Relaxed structures: Fm-3m SrO(100) on I4/mmm BaO2(001)

1 cell of SrO(100) on 1 of BaO2(001), with [01-1] along [100]; the film is strained by +4.1% and +4.1% in the plane and −1.8% along its normal. The learned potential PET-MAD placed the film on the substrate, for up to three pairs of terminations. DFT then relaxed up to 6 Å on each side of the interface, with the rest of the substrate held and the rest of the film rigid, and the same atoms of each slab alone.

The interface (6 Ba, 19 O and 7 Sr atoms), relaxed in r2SCAN+rVV10:
32
Lattice="3.7904 0 0 0 3.7904 0 0 0 50.4" pbc="T T F"
O 3.787 3.781 7.23
Ba 1.89 1.881 7.989
O 3.784 3.783 8.724
O 1.892 1.896 10.627
Ba 3.787 3.784 11.369
O 1.895 1.895 12.106
O 0 0 14.023
Ba 1.895 1.895 14.767
O 0 0 15.512
O 1.895 1.895 17.429
Ba 0 0 18.174
O 1.895 1.895 18.919
O 0 0 20.835
Ba 1.896 1.894 21.571
O 0.001 0.001 22.319
O 1.898 1.897 24.229
Ba 0.005 3.79 25.026
O 1.899 1.895 25.693
O 0.005 0 28.021
Sr 1.903 1.892 28.065
O 1.903 1.893 30.546
Sr 0.008 3.788 30.537
Sr 1.903 1.893 33.063
O 0.008 3.788 33.063
O 1.903 1.893 35.59
Sr 0.008 3.788 35.59
Sr 1.903 1.893 38.116
O 0.008 3.788 38.116
Sr 0.011 0.002 40.648
O 1.898 1.892 40.655
Sr 1.902 1.894 43.136
O 0.005 3.78 43.085

The strained slab of Fm-3m SrO(100) alone (7 O and 7 Sr atoms), relaxed in r2SCAN+rVV10:
14
Lattice="3.7904 0 0 0 3.7904 0 0 0 28.8" pbc="T T F"
Sr 1.911 1.891 6.865
O 0.015 3.784 6.913
O 1.911 1.891 9.327
Sr 0.015 3.786 9.351
Sr 1.911 1.891 11.874
O 0.016 3.786 11.874
O 1.911 1.891 14.401
Sr 0.016 3.786 14.401
Sr 1.911 1.891 16.928
O 0.016 3.786 16.928
Sr 0.019 0 19.46
O 1.906 1.89 19.467
Sr 1.91 1.892 21.947
O 0.013 3.778 21.896
